Ta6W (C2/m)

The starting structure is a guess, made by putting other elements into another crystal's structure, and relaxing or resizing it with learned potentials.

VASP relaxed the cell in r2SCAN, with PBE PAW potentials (Ta_pv, W_sv), a 450 eV cutoff, Gaussian smearing of 0.1 eV. A copy was also relaxed with PBEsol (GPAW) and the machine-learned potential SevenNet-l3i5.

Computing times, on virtual CPUs of a shared Intel Xeon server
Method | k-points | One run
r2SCAN (VASP) | 13×13×6 | not given
r2SCAN (GPAW) | 13×13×6 | 14 min on 8 CPUs
PBEsol (GPAW) | 13×13×6 | 5.8 min on 8 CPUs
TASK (VASP) | 13×13×6 | not given
SevenNet-l3i5 | n/a | under 1 s on 1 CPU
One run is the wall time to compute the 7-atom cell from scratch, at fixed geometry with those k-points, plus any analysis of its bands, orbitals and charges, which differs between methods.

The density of states is a broadened average over interpolated bands, and can be 20% or more from the value at the Fermi level itself.

data_Ta6W
_symmetry_space_group_name_H-M 'C2/m'
_symmetry_Int_Tables_number 12
_cell_length_a 10.417
_cell_length_b 3.267
_cell_length_c 7.383
_cell_angle_alpha 90
_cell_angle_beta 98.21
_cell_angle_gamma 90
loop_
_atom_site_label
_atom_site_fract_x
_atom_site_fract_y
_atom_site_fract_z
Ta1 0.1432 0 0.4327
Ta2 0.7068 0 0.1398
Ta3 0.4287 0 0.278
W1 0 0 0

At 0 K, SevenNet-l3i5 finds no imaginary vibration in a supercell of 56 atoms.

Property | Method and value
Formation energy (eV/atom) | r2SCAN gives −0.028, PBEsol gives −0.026, SevenNet-l3i5 gives −0.029
Volume per atom (Å³) | r2SCAN gives 17.77, PBEsol gives 17.38, SevenNet-l3i5 gives 18.04
Bulk modulus (GPa) | SevenNet-l3i5 gives 204
Density of states at E_F (states/eV per atom) | r2SCAN gives 1.09, PBEsol gives 1.13

It has no band gap in r2SCAN, and the states at the Fermi level are mainly Ta d.